Relaxed structures from a DFT study of the reaction O-HfCl3* + H2O2 → O-HfCl2(OOH)* + HCl (co-reactant's ligand exchange; following O-H* + HfCl4 → O-HfCl3* + HCl; the grafted Hf is bonded to one O and one OH of the surface) on α-cristobalite SiO2(101) with 4.9 single silanols per nm²

They can include metastable forms and reference structures, such as a clean host or a free molecule. Learned potentials proposed many of the starting structures, and made any amorphous part.

A slab (Cl3H17HfO66Si32), relaxed in r2SCAN+rVV10 with the first 40 atoms held:
119
Lattice="12.8567 0 0 -2.0524 12.6918 0 0 0 25" pbc="T T F"
H 7.08 2.814 6
H 3.353 5.987 6
H -0.375 9.16 6
H 8.755 12.333 6
H 1.73 0.184 6.474
H 10.859 3.357 6.474
H 7.132 6.53 6.474
H 3.405 9.703 6.474
O 5.86 1.102 7.332
O 2.133 4.275 7.332
O 11.262 7.448 7.332
O 7.535 10.621 7.332
Si 6.589 2.542 7.355
Si 2.862 5.715 7.355
Si -0.866 8.888 7.355
Si 8.264 12.061 7.355
Si 2.254 0.295 7.843
O 9.267 0.518 7.774
Si 11.383 3.467 7.843
O 5.539 3.691 7.774
Si 7.656 6.64 7.843
O 1.812 6.864 7.774
Si 3.929 9.813 7.843
O 10.941 10.037 7.774
O 0 2.816 7.898
O 9.129 5.989 7.898
O 5.402 9.162 7.898
O 1.675 12.335 7.898
Si 5.232 0.017 8.345
O 2.383 1.84 8.29
Si 1.505 3.19 8.345
O 11.512 5.013 8.29
Si 10.634 6.363 8.345
O 7.785 8.186 8.29
Si 6.907 9.536 8.345
O 4.058 11.358 8.29
O 7.806 2.577 8.414
O 4.078 5.75 8.414
O 0.351 8.923 8.414
O 9.481 12.096 8.414
Si 1.651 8.061 8.848
Si 9.107 1.721 8.852
O 10.407 2.677 8.863
Si 5.377 4.891 8.851
O 6.677 5.851 8.863
O 2.951 9.022 8.863
Si 10.786 11.236 8.863
O -0.776 12.201 8.86
O 5.203 0.669 9.822
O 1.506 3.869 9.801
O 10.641 7.017 9.819
O 6.901 10.184 9.824
O 5.193 4.302 10.344
O 1.477 7.427 10.321
O 8.932 1.157 10.359
O 10.66 10.668 10.375
O 0.053 2.23 11.235
Si 0.811 3.661 11.234
O 9.105 5.434 11.241
Si 4.522 0.518 11.277
Si 9.933 6.827 11.251
O 5.403 8.628 11.32
Si 6.227 10.02 11.273
O 1.654 11.819 11.342
O -0.231 4.859 11.537
O 3.555 1.768 11.599
O 8.95 8.072 11.552
O 5.233 11.261 11.572
Si 9.407 1.431 11.885
Si 5.648 4.567 11.876
Si 1.905 7.722 11.855
Si -1.764 10.918 11.927
O 2.036 9.31 12.061
O 10.865 0.827 12.184
O 9.505 3.007 12.209
O 7.107 3.954 12.176
O 5.785 6.155 12.153
O 3.373 7.118 12.177
O -1.683 12.497 12.244
O 1.973 3.746 12.349
O -0.308 10.336 12.303
O 5.724 0.544 12.367
Si 12.422 1.193 12.391
Si 8.65 4.366 12.379
O 11.076 6.825 12.396
Si 4.921 7.491 12.366
O 7.396 10.05 12.39
Si 1.272 10.68 12.441
Si -0.445 5.964 12.707
Si 8.715 9.17 12.725
Si 5.001 12.403 12.691
O 8.337 0.669 12.844
Si 3.282 2.886 12.752
O 0.814 6.973 12.787
O 9.993 10.151 12.843
O 4.569 3.865 12.851
O -0.172 1.882 13.84
O 8.899 5.027 13.844
O 5.176 8.045 13.897
O 1.786 11.179 13.884
O -0.758 5.226 14.125
O 8.313 8.417 14.114
O 4.686 11.659 14.137
H 0.742 1.856 14.164
O 2.841 2.22 14.156
H 9.802 4.977 14.184
H 6.101 8.148 14.176
H -0.363 4.362 14.284
H 8.752 7.587 14.331
H 3.487 1.77 14.73
O 2.169 8.284 14.762
H 4.059 8.671 14.838
H 5.402 11.538 14.785
O 3.259 9.077 15.296
Hf 2.832 11.26 15.546
H 1.679 8.107 15.582
Cl 4.9 0.91 16.008
Cl 4.854 10.815 16.862
Cl 1.164 10.578 17.045

A slab (Cl3H17HfO66Si32), relaxed in r2SCAN+rVV10 with the first 40 atoms held:
119
Lattice="12.8567 0 0 -2.0524 12.6918 0 0 0 25" pbc="T T F"
H 7.08 2.814 6
H 3.353 5.987 6
H -0.375 9.16 6
H 8.755 12.333 6
H 1.73 0.184 6.474
H 10.859 3.357 6.474
H 7.132 6.53 6.474
H 3.405 9.703 6.474
O 5.86 1.102 7.332
O 2.133 4.275 7.332
O 11.262 7.448 7.332
O 7.535 10.621 7.332
Si 6.589 2.542 7.355
Si 2.862 5.715 7.355
Si -0.866 8.888 7.355
Si 8.264 12.061 7.355
Si 2.254 0.295 7.843
O 9.267 0.518 7.774
Si 11.383 3.467 7.843
O 5.539 3.691 7.774
Si 7.656 6.64 7.843
O 1.812 6.864 7.774
Si 3.929 9.813 7.843
O 10.941 10.037 7.774
O 0 2.816 7.898
O 9.129 5.989 7.898
O 5.402 9.162 7.898
O 1.675 12.335 7.898
Si 5.232 0.017 8.345
O 2.383 1.84 8.29
Si 1.505 3.19 8.345
O 11.512 5.013 8.29
Si 10.634 6.363 8.345
O 7.785 8.186 8.29
Si 6.907 9.536 8.345
O 4.058 11.358 8.29
O 7.806 2.577 8.414
O 4.078 5.75 8.414
O 0.351 8.923 8.414
O 9.481 12.096 8.414
Si 1.649 8.063 8.847
Si 9.107 1.72 8.853
O 10.406 2.676 8.864
Si 5.378 4.891 8.852
O 6.677 5.851 8.863
O 2.952 9.02 8.864
Si 10.785 11.236 8.859
O -0.777 12.2 8.86
O 5.216 0.666 9.824
O 1.504 3.862 9.805
O 10.641 7.011 9.822
O 6.92 10.195 9.818
O 5.197 4.305 10.347
O 1.455 7.454 10.329
O 8.927 1.143 10.355
O 10.65 10.655 10.364
O 0.062 2.217 11.247
Si 0.828 3.644 11.247
O 5.456 8.561 11.243
Si 4.542 0.475 11.278
O 9.169 5.389 11.264
Si 9.966 6.799 11.268
Si 6.247 9.975 11.26
O 1.688 11.763 11.297
O 3.566 1.708 11.629
O -0.199 4.848 11.572
O 8.96 8.024 11.589
O 5.223 11.183 11.589
Si 9.415 1.381 11.884
Si 5.671 4.538 11.88
Si 1.923 7.703 11.858
Si -1.756 10.897 11.909
O 3.399 7.088 12.114
O 10.88 0.776 12.154
O 9.516 2.95 12.235
O 7.135 3.927 12.152
O 5.808 6.121 12.193
O 2.066 9.278 12.155
O -1.655 12.474 12.23
O 2.004 3.712 12.347
Si 4.944 7.466 12.319
O -0.296 10.3 12.251
O 5.741 0.48 12.373
Si 12.431 1.16 12.385
Si 8.68 4.322 12.391
O 11.126 6.831 12.395
O 7.404 10.006 12.386
Si 1.273 10.662 12.423
Si -0.41 5.96 12.737
Si 8.733 9.146 12.738
Si 5.013 12.335 12.702
O 8.357 0.592 12.838
Si 3.305 2.848 12.764
O 4.603 3.814 12.849
O 0.871 6.946 12.822
O 10.008 10.134 12.833
O -0.186 1.823 13.848
O 5.135 8.109 13.82
O 8.91 4.971 13.862
O 1.742 11.228 13.857
H 0.723 1.804 14.182
O 2.86 2.209 14.178
H 9.813 4.931 14.206
O -0.764 5.241 14.152
H 6.035 8.198 14.168
O 8.338 8.441 14.152
O 4.694 11.587 14.154
H -0.292 4.437 14.39
H 8.816 7.654 14.427
H 3.871 8.775 14.554
H 3.515 1.775 14.753
H 5.418 11.458 14.786
O 3.072 9.082 15.073
Hf 2.765 11.282 15.529
Cl 5.039 0.938 15.912
O 3.153 8.226 16.234
H 3.741 8.762 16.812
Cl 4.701 10.739 16.978
Cl 1.065 10.806 17.03

A slab (Cl3H17HfO66Si32), relaxed in r2SCAN+rVV10 with the first 40 atoms held:
119
Lattice="12.8567 0 0 -2.0524 12.6918 0 0 0 25" pbc="T T F"
H 7.08 2.814 6
H 3.353 5.987 6
H -0.375 9.16 6
H 8.755 12.333 6
H 1.73 0.184 6.474
H 10.859 3.357 6.474
H 7.132 6.53 6.474
H 3.405 9.703 6.474
O 5.86 1.102 7.332
O 2.133 4.275 7.332
O 11.262 7.448 7.332
O 7.535 10.621 7.332
Si 6.589 2.542 7.355
Si 2.862 5.715 7.355
Si -0.866 8.888 7.355
Si 8.264 12.061 7.355
Si 2.254 0.295 7.843
O 9.267 0.518 7.774
Si 11.383 3.467 7.843
O 5.539 3.691 7.774
Si 7.656 6.64 7.843
O 1.812 6.864 7.774
Si 3.929 9.813 7.843
O 10.941 10.037 7.774
O 0 2.816 7.898
O 9.129 5.989 7.898
O 5.402 9.162 7.898
O 1.675 12.335 7.898
Si 5.232 0.017 8.345
O 2.383 1.84 8.29
Si 1.505 3.19 8.345
O 11.512 5.013 8.29
Si 10.634 6.363 8.345
O 7.785 8.186 8.29
Si 6.907 9.536 8.345
O 4.058 11.358 8.29
O 7.806 2.577 8.414
O 4.078 5.75 8.414
O 0.351 8.923 8.414
O 9.481 12.096 8.414
Si 1.649 8.061 8.846
Si 9.107 1.72 8.853
O 10.406 2.676 8.864
Si 5.378 4.891 8.852
O 6.678 5.851 8.863
O 2.952 9.02 8.864
Si 10.785 11.237 8.858
O -0.777 12.199 8.86
O 5.221 0.675 9.82
O 1.505 3.857 9.81
O 10.64 7.013 9.822
O 6.917 10.189 9.821
O 5.198 4.31 10.349
O 1.458 7.433 10.319
O 8.928 1.144 10.356
O 10.645 10.656 10.362
Si 4.535 0.493 11.267
O 0.05 2.231 11.26
Si 0.828 3.652 11.255
O 9.164 5.399 11.264
Si 9.963 6.808 11.268
O 5.454 8.575 11.276
Si 6.25 9.984 11.267
O 1.67 11.79 11.285
O 3.566 1.732 11.61
O -0.186 4.867 11.58
O 8.96 8.036 11.588
O 5.229 11.2 11.582
Si 1.925 7.714 11.843
Si 9.412 1.389 11.885
Si 5.671 4.548 11.882
Si -1.758 10.903 11.905
O 3.395 7.095 12.117
O 2.069 9.298 12.076
O 10.873 0.78 12.164
O 9.515 2.958 12.229
O 7.133 3.934 12.155
O 5.805 6.129 12.198
O -0.298 10.305 12.243
O -1.658 12.481 12.22
Si 4.938 7.471 12.34
O 5.73 0.496 12.368
Si 12.426 1.164 12.39
O 2 3.711 12.364
Si 8.678 4.33 12.389
O 11.12 6.837 12.398
O 7.408 10.021 12.392
Si 1.273 10.667 12.394
Si -0.405 5.982 12.74
Si 8.735 9.154 12.742
Si 5.003 12.351 12.691
O 8.346 0.608 12.839
Si 3.31 2.853 12.764
O 0.864 6.984 12.818
O 10.01 10.142 12.835
O 4.603 3.824 12.852
O 1.755 11.204 13.835
O -0.187 1.812 13.859
O 8.909 4.976 13.862
O 5.103 8.09 13.854
O 4.664 11.606 14.141
H 0.722 1.788 14.191
O 2.888 2.19 14.174
H 9.812 4.94 14.206
O -0.749 5.272 14.161
H 5.988 8.181 14.233
O 8.35 8.448 14.155
H -0.255 4.488 14.418
H 8.826 7.658 14.428
H 3.764 8.61 14.599
H 3.532 1.728 14.738
H 5.39 11.388 14.75
O 2.859 8.899 14.912
Hf 2.798 11.141 15.495
O 2.656 7.917 15.966
Cl 4.865 0.751 16.098
H 2.063 8.427 16.551
Cl 4.743 10.462 16.784
Cl 1.114 10.438 16.991

A slab (Cl3H17HfO66Si32), relaxed in r2SCAN+rVV10 with the first 40 atoms held:
119
Lattice="12.8567 0 0 -2.0524 12.6918 0 0 0 25" pbc="T T F"
H 7.08 2.814 6
H 3.353 5.987 6
H -0.375 9.16 6
H 8.755 12.333 6
H 1.73 0.184 6.474
H 10.859 3.357 6.474
H 7.132 6.53 6.474
H 3.405 9.703 6.474
O 5.86 1.102 7.332
O 2.133 4.275 7.332
O 11.262 7.448 7.332
O 7.535 10.621 7.332
Si 6.589 2.542 7.355
Si 2.862 5.715 7.355
Si -0.866 8.888 7.355
Si 8.264 12.061 7.355
Si 2.254 0.294 7.843
O 9.266 0.518 7.774
Si 11.383 3.467 7.843
O 5.539 3.691 7.774
Si 7.656 6.64 7.843
O 1.812 6.864 7.774
Si 3.929 9.813 7.843
O 10.942 10.037 7.774
O 0 2.816 7.898
O 9.129 5.989 7.898
O 5.402 9.162 7.898
O 1.675 12.335 7.898
Si 5.232 0.017 8.345
O 2.383 1.84 8.29
Si 1.505 3.19 8.345
O 11.512 5.013 8.29
Si 10.634 6.363 8.345
O 7.785 8.186 8.29
Si 6.907 9.536 8.345
O 4.058 11.358 8.29
O 7.806 2.577 8.414
O 4.078 5.75 8.414
O 0.351 8.923 8.414
O 9.48 12.096 8.414
Si 1.651 8.061 8.848
Si 9.107 1.72 8.851
O 10.407 2.677 8.864
Si 5.377 4.891 8.851
O 6.677 5.851 8.863
O 2.951 9.021 8.863
Si 10.786 11.237 8.862
O -0.777 12.201 8.86
O 5.205 0.67 9.822
O 1.509 3.87 9.801
O 10.634 7.016 9.821
O 6.905 10.187 9.822
O 5.196 4.305 10.346
O 1.473 7.429 10.321
O 8.933 1.148 10.355
O 10.662 10.668 10.374
O 0.05 2.236 11.233
Si 0.813 3.664 11.233
Si 4.526 0.518 11.278
O 9.108 5.438 11.258
Si 9.936 6.83 11.259
O 5.414 8.624 11.316
Si 6.231 10.021 11.271
O 1.657 11.82 11.342
O -0.226 4.865 11.536
O 3.559 1.768 11.601
O 8.956 8.077 11.568
O 5.232 11.258 11.569
Si 9.41 1.424 11.88
Si 5.652 4.567 11.879
Si 1.911 7.723 11.853
Si -1.758 10.924 11.923
O 2.043 9.311 12.061
O 10.869 0.82 12.181
O 9.508 3 12.194
O 7.109 3.95 12.179
O 5.791 6.154 12.161
O 3.38 7.116 12.164
O -1.671 12.503 12.235
O 1.974 3.745 12.349
O -0.303 10.336 12.3
O 5.729 0.543 12.367
Si 12.425 1.194 12.387
Si 8.655 4.357 12.385
O 11.086 6.832 12.398
Si 4.925 7.491 12.362
O 7.398 10.057 12.387
Si 1.275 10.68 12.441
Si -0.437 5.967 12.708
Si 8.72 9.185 12.731
Si 5.004 12.399 12.69
O 8.342 0.662 12.842
Si 3.285 2.887 12.752
O 0.825 6.973 12.791
O 9.999 10.164 12.844
O 4.571 3.866 12.852
O -0.171 1.879 13.838
O 8.904 4.991 13.86
O 5.173 8.053 13.893
O 1.784 11.178 13.886
O -0.748 5.229 14.126
O 8.311 8.458 14.131
O 4.69 11.65 14.134
H 0.744 1.854 14.162
O 2.843 2.223 14.157
H 9.813 4.958 14.189
H 6.096 8.155 14.177
H -0.354 4.363 14.283
H 8.804 7.683 14.418
H 3.492 1.774 14.729
O 2.172 8.304 14.727
H 4.06 8.688 14.835
H 5.407 11.531 14.782
O 3.257 9.076 15.301
H 1.777 7.94 15.535
Hf 2.832 11.265 15.547
Cl 4.93 0.922 15.982
Cl 4.854 10.803 16.858
Cl 1.167 10.635 17.062

A slab (Cl3H15HfO64Si32), relaxed in r2SCAN+rVV10 with the first 40 atoms held:
115
Lattice="12.8567 0 0 -2.0524 12.6918 0 0 0 25" pbc="T T F"
H 7.08 2.814 6
H 3.353 5.987 6
H -0.375 9.16 6
H 8.755 12.333 6
H 1.73 0.184 6.474
H 10.859 3.357 6.474
H 7.132 6.53 6.474
H 3.405 9.703 6.474
O 5.86 1.102 7.332
O 2.133 4.275 7.332
O 11.262 7.448 7.332
O 7.535 10.621 7.332
Si 6.589 2.542 7.355
Si 2.862 5.715 7.355
Si -0.866 8.888 7.355
Si 8.264 12.061 7.355
Si 2.254 0.294 7.843
O 9.266 0.518 7.774
Si 11.383 3.467 7.843
O 5.539 3.691 7.774
Si 7.656 6.64 7.843
O 1.812 6.864 7.774
Si 3.929 9.813 7.843
O 10.942 10.037 7.774
O 0 2.816 7.898
O 9.129 5.989 7.898
O 5.402 9.162 7.898
O 1.675 12.335 7.898
Si 5.232 0.017 8.345
O 2.383 1.84 8.29
Si 1.505 3.19 8.345
O 11.512 5.013 8.29
Si 10.634 6.363 8.345
O 7.785 8.186 8.29
Si 6.907 9.536 8.345
O 4.058 11.358 8.29
O 7.806 2.577 8.414
O 4.078 5.75 8.414
O 0.351 8.923 8.414
O 9.48 12.096 8.414
Si 1.65 8.064 8.849
Si 9.105 1.717 8.856
O 10.407 2.673 8.865
Si 5.379 4.894 8.854
O 6.681 5.849 8.862
O 2.951 9.022 8.864
Si 10.781 11.237 8.855
O -0.776 12.196 8.862
O 5.219 0.666 9.826
O 1.513 3.827 9.824
O 10.647 7.002 9.826
O 6.948 10.196 9.813
O 1.456 7.464 10.335
O 8.906 1.142 10.357
O 5.199 4.343 10.362
O 10.612 10.657 10.354
O 5.469 8.519 11.177
Si 6.264 9.927 11.24
Si 4.544 0.453 11.273
O 0.04 2.188 11.261
Si 0.834 3.6 11.266
O 9.218 5.337 11.266
Si 9.986 6.764 11.274
O 1.683 11.742 11.264
O -0.174 4.821 11.588
O 8.963 7.97 11.605
O 5.228 11.126 11.569
O 3.574 1.682 11.651
Si 9.384 1.34 11.895
Si 5.675 4.572 11.896
Si 1.937 7.699 11.863
Si 11.07 10.874 11.896
O 10.854 0.733 12.136
O 3.415 7.1 12.106
O 7.136 3.947 12.152
O 2.057 9.274 12.185
O -0.321 10.263 12.182
O 9.485 2.901 12.282
O 5.805 6.14 12.271
Si 4.954 7.506 12.342
O -1.672 12.444 12.25
O 5.736 0.428 12.376
Si 12.399 1.124 12.388
O 1.992 3.633 12.389
Si 8.687 4.3 12.402
O 11.151 6.808 12.396
O 7.404 9.952 12.383
Si 1.234 10.648 12.378
Si -0.387 5.939 12.745
Si 8.732 9.098 12.749
Si 4.999 12.257 12.693
O 8.332 0.528 12.836
Si 3.335 2.826 12.785
O 4.606 3.822 12.845
O 0.893 6.928 12.826
O 9.999 10.098 12.828
O 5.162 8.272 13.769
O 1.618 11.255 13.825
O -0.245 1.786 13.858
O 8.919 4.969 13.866
H 4.92 10.512 14.149
O 4.614 11.435 14.096
O 3.002 2.185 14.233
H 9.819 4.918 14.216
O -0.737 5.227 14.164
H 6.023 8.159 14.194
O 8.369 8.401 14.172
H 0.615 1.657 14.276
H -0.267 4.422 14.402
H 8.819 7.587 14.416
H 3.734 2.014 14.844
Hf 2.646 11.689 15.394
Cl 5.669 1.166 15.627
Cl 3.545 9.807 16.438
Cl 0.852 12.097 16.825

A slab (Cl2H16HfO66Si32), relaxed in r2SCAN+rVV10 with the first 40 atoms held:
117
Lattice="12.8567 0 0 -2.0524 12.6918 0 0 0 25" pbc="T T F"
H 7.08 2.814 6
H 3.353 5.987 6
H -0.375 9.16 6
H 8.755 12.333 6
H 1.73 0.184 6.474
H 10.859 3.357 6.474
H 7.132 6.53 6.474
H 3.405 9.703 6.474
O 5.86 1.102 7.332
O 2.133 4.275 7.332
O 11.262 7.448 7.332
O 7.535 10.621 7.332
Si 6.589 2.542 7.355
Si 2.862 5.715 7.355
Si -0.866 8.888 7.355
Si 8.264 12.061 7.355
Si 2.254 0.295 7.843
O 9.267 0.518 7.774
Si 11.383 3.467 7.843
O 5.539 3.691 7.774
Si 7.656 6.64 7.843
O 1.812 6.864 7.774
Si 3.929 9.813 7.843
O 10.941 10.037 7.774
O 0 2.816 7.898
O 9.129 5.989 7.898
O 5.402 9.162 7.898
O 1.675 12.335 7.898
Si 5.232 0.017 8.345
O 2.383 1.84 8.29
Si 1.505 3.19 8.345
O 11.512 5.013 8.29
Si 10.634 6.363 8.345
O 7.785 8.186 8.29
Si 6.907 9.536 8.345
O 4.058 11.358 8.29
O 7.806 2.577 8.414
O 4.078 5.75 8.414
O 0.351 8.923 8.414
O 9.481 12.096 8.414
Si 1.646 8.063 8.846
Si 9.105 1.718 8.857
O 10.408 2.672 8.864
Si 5.378 4.896 8.857
O 6.683 5.846 8.863
O 2.952 9.017 8.867
Si 10.781 11.238 8.852
O -0.774 12.195 8.862
O 5.228 0.646 9.836
O 1.531 3.83 9.821
O 10.646 6.999 9.826
O 6.976 10.167 9.825
O 1.405 7.467 10.325
O 10.603 10.663 10.348
O 8.911 1.151 10.363
O 5.183 4.37 10.374
O 0.068 2.153 11.218
O 5.512 8.464 11.18
Si 4.57 0.401 11.287
Si 0.851 3.57 11.255
O 9.238 5.309 11.258
Si 9.995 6.744 11.278
Si 6.309 9.871 11.255
O 1.718 11.684 11.265
O -0.172 4.772 11.588
O 8.967 7.937 11.628
O 5.271 11.078 11.564
O 3.595 1.62 11.68
Si 1.909 7.654 11.847
Si 9.392 1.337 11.902
Si 5.656 4.571 11.913
Si 11.069 10.871 11.886
O 3.387 7.032 12.016
O 10.869 0.743 12.134
O 7.126 3.952 12.132
O -0.325 10.236 12.141
O 2.048 9.22 12.226
O 9.466 2.891 12.32
Si 4.901 7.494 12.331
O -1.653 12.438 12.256
O 5.762 0.356 12.39
Si 12.42 1.12 12.369
O 2.005 3.585 12.383
Si 8.673 4.298 12.401
O 5.759 6.126 12.355
O 11.169 6.773 12.387
O 7.423 9.879 12.42
Si 1.225 10.603 12.372
Si -0.389 5.885 12.748
Si 5.041 12.203 12.689
O 8.356 0.494 12.837
Si 3.342 2.778 12.796
O 0.896 6.87 12.831
Si 8.78 9.06 12.793
O 10.001 10.117 12.822
O 4.609 3.776 12.851
O 5.043 8.363 13.698
O -0.214 1.82 13.823
O 1.572 11.216 13.831
O 8.859 4.999 13.856
H 5.044 10.411 14.033
O 4.703 11.327 14.081
H 0.668 1.734 14.21
O 2.985 2.155 14.247
H 9.759 5.038 14.207
O -0.732 5.155 14.159
H -0.399 4.261 14.293
H 8.401 7.462 14.306
O 8.674 8.383 14.251
H 4.373 8.365 14.405
H 3.71 1.832 14.805
Hf 2.757 11.346 15.344
O 3.321 9.387 15.5
Cl 5.546 0.919 15.712
O 4.167 10.038 16.524
Cl 1.263 11.264 17.156
H 3.743 9.742 17.346

A slab (Cl2H16HfO66Si32), relaxed in r2SCAN+rVV10 with the first 40 atoms held:
117
Lattice="12.8567 0 0 -2.0524 12.6918 0 0 0 25" pbc="T T F"
H 7.08 2.814 6
H 3.353 5.987 6
H -0.375 9.16 6
H 8.755 12.333 6
H 1.73 0.184 6.474
H 10.859 3.357 6.474
H 7.132 6.53 6.474
H 3.405 9.703 6.474
O 5.86 1.102 7.332
O 2.133 4.275 7.332
O 11.262 7.448 7.332
O 7.535 10.621 7.332
Si 6.589 2.542 7.355
Si 2.862 5.715 7.355
Si -0.866 8.888 7.355
Si 8.264 12.061 7.355
Si 2.254 0.295 7.843
O 9.267 0.518 7.774
Si 11.383 3.467 7.843
O 5.539 3.691 7.774
Si 7.656 6.64 7.843
O 1.812 6.864 7.774
Si 3.929 9.813 7.843
O 10.941 10.037 7.774
O 0 2.816 7.898
O 9.129 5.989 7.898
O 5.402 9.162 7.898
O 1.675 12.335 7.898
Si 5.232 0.017 8.345
O 2.383 1.84 8.29
Si 1.505 3.19 8.345
O 11.512 5.013 8.29
Si 10.634 6.363 8.345
O 7.785 8.186 8.29
Si 6.907 9.536 8.345
O 4.058 11.358 8.29
O 7.806 2.577 8.414
O 4.078 5.75 8.414
O 0.351 8.923 8.414
O 9.481 12.096 8.414
Si 1.645 8.063 8.845
Si 9.105 1.719 8.857
O 10.408 2.673 8.865
Si 5.378 4.895 8.856
O 6.682 5.847 8.863
O 2.952 9.015 8.866
Si 10.783 11.238 8.853
O -0.775 12.197 8.861
O 5.226 0.657 9.83
O 1.529 3.836 9.818
O 10.649 7.002 9.825
O 6.965 10.163 9.829
O 1.401 7.459 10.321
O 8.912 1.154 10.364
O 5.185 4.361 10.37
O 10.621 10.661 10.352
O 0.072 2.159 11.22
O 5.497 8.485 11.211
Si 4.571 0.41 11.282
Si 0.853 3.577 11.254
O 9.237 5.316 11.254
Si 9.998 6.748 11.275
Si 6.31 9.886 11.269
O 1.735 11.686 11.259
O -0.173 4.777 11.589
O 8.971 7.942 11.624
O 5.277 11.092 11.587
O 3.585 1.619 11.678
Si 1.914 7.65 11.839
Si 9.398 1.344 11.901
Si 5.659 4.556 11.909
Si 11.09 10.874 11.89
O 3.389 7.013 11.997
O 10.875 0.746 12.129
O 7.132 3.945 12.126
O 2.061 9.214 12.205
O -0.301 10.252 12.163
O 9.48 2.9 12.314
O 5.761 6.113 12.35
Si 4.899 7.476 12.325
O -1.647 12.443 12.256
O 5.771 0.388 12.376
Si 12.424 1.123 12.369
O 2.01 3.6 12.377
Si 8.678 4.3 12.395
O 11.17 6.777 12.388
O 7.435 9.89 12.422
Si 1.257 10.606 12.378
Si -0.386 5.891 12.748
Si 5.039 12.23 12.699
O 8.362 0.512 12.844
Si 3.337 2.777 12.795
O 0.901 6.874 12.832
Si 8.791 9.065 12.789
O 10.018 10.114 12.822
O 4.615 3.765 12.852
O 5.021 8.337 13.707
O -0.214 1.821 13.824
O 1.643 11.21 13.824
O 8.861 5.004 13.851
H 5.06 10.496 14.144
O 4.679 11.394 14.107
H 0.664 1.726 14.219
O 2.964 2.162 14.243
H 9.759 5.023 14.21
O -0.728 5.165 14.162
O 8.671 8.378 14.243
H -0.384 4.275 14.303
H 8.473 7.437 14.282
H 4.689 8.003 14.546
H 3.682 1.851 14.818
Hf 2.738 11.456 15.4
Cl 5.562 1.027 15.651
Cl 3.869 9.621 16.455
O 0.973 10.647 16.503
O 1.45 12.011 16.814
H 1.255 10.148 17.286

A slab (Cl2H16HfO66Si32), relaxed in r2SCAN+rVV10 with the first 40 atoms held:
117
Lattice="12.8567 0 0 -2.0524 12.6918 0 0 0 25" pbc="T T F"
H 7.08 2.814 6
H 3.353 5.987 6
H -0.375 9.16 6
H 8.755 12.333 6
H 1.73 0.184 6.474
H 10.859 3.357 6.474
H 7.132 6.53 6.474
H 3.405 9.703 6.474
O 5.86 1.102 7.332
O 2.133 4.275 7.332
O 11.262 7.448 7.332
O 7.535 10.621 7.332
Si 6.589 2.542 7.355
Si 2.862 5.715 7.355
Si -0.866 8.888 7.355
Si 8.264 12.061 7.355
Si 2.254 0.294 7.843
O 9.266 0.518 7.774
Si 11.383 3.467 7.843
O 5.539 3.691 7.774
Si 7.656 6.64 7.843
O 1.812 6.864 7.774
Si 3.929 9.813 7.843
O 10.942 10.037 7.774
O 0 2.816 7.898
O 9.129 5.989 7.898
O 5.402 9.162 7.898
O 1.675 12.335 7.898
Si 5.232 0.017 8.345
O 2.383 1.84 8.29
Si 1.505 3.19 8.345
O 11.512 5.013 8.29
Si 10.634 6.363 8.345
O 7.785 8.186 8.29
Si 6.907 9.536 8.345
O 4.058 11.358 8.29
O 7.806 2.577 8.414
O 4.078 5.75 8.414
O 0.351 8.923 8.414
O 9.48 12.096 8.414
Si 1.646 8.064 8.846
Si 9.105 1.718 8.857
O 10.408 2.672 8.865
Si 5.378 4.896 8.857
O 6.683 5.847 8.863
O 2.952 9.017 8.867
Si 10.781 11.238 8.851
O -0.774 12.195 8.862
O 5.232 0.648 9.835
O 1.531 3.832 9.821
O 10.641 7 9.826
O 6.975 10.168 9.824
O 1.41 7.468 10.327
O 10.605 10.662 10.347
O 8.912 1.146 10.361
O 5.182 4.367 10.372
O 0.067 2.16 11.222
O 5.517 8.465 11.185
Si 4.574 0.404 11.287
Si 0.854 3.575 11.257
O 9.241 5.315 11.271
Si 9.997 6.75 11.282
Si 6.311 9.874 11.256
O 1.725 11.686 11.265
O -0.165 4.779 11.593
O 8.971 7.945 11.635
O 5.271 11.079 11.567
O 3.597 1.621 11.678
Si 1.917 7.657 11.848
Si 9.397 1.335 11.898
Si 5.662 4.566 11.909
Si 11.078 10.875 11.883
O 3.395 7.033 12.018
O 10.874 0.737 12.129
O 7.13 3.942 12.123
O -0.317 10.237 12.137
O 2.057 9.222 12.223
O -1.643 12.442 12.248
O 9.475 2.89 12.31
O 5.768 6.121 12.349
Si 4.91 7.489 12.331
O 5.766 0.361 12.39
Si 12.423 1.12 12.367
O 2.01 3.588 12.383
Si 8.676 4.293 12.403
O 11.177 6.785 12.385
O 7.427 9.887 12.419
Si 1.233 10.604 12.371
Si 5.044 12.208 12.689
O 8.361 0.496 12.836
Si 3.345 2.778 12.796
Si -0.384 5.895 12.75
O 0.904 6.875 12.834
Si 8.787 9.072 12.795
O 10.011 10.124 12.824
O 4.614 3.775 12.851
O 5.063 8.348 13.705
O -0.215 1.812 13.825
O 1.58 11.215 13.831
O 8.844 4.975 13.867
H 5.057 10.427 14.049
O 4.705 11.339 14.085
H 0.666 1.726 14.214
O 2.99 2.155 14.246
H 9.743 5.052 14.213
O -0.733 5.174 14.164
H -0.383 4.29 14.317
H 8.293 7.542 14.347
O 8.696 8.411 14.262
H 4.398 8.345 14.415
H 3.715 1.834 14.805
Hf 2.759 11.351 15.348
O 3.343 9.4 15.52
Cl 5.542 0.924 15.72
O 4.181 10.066 16.542
Cl 1.258 11.263 17.154
H 3.756 9.773 17.365
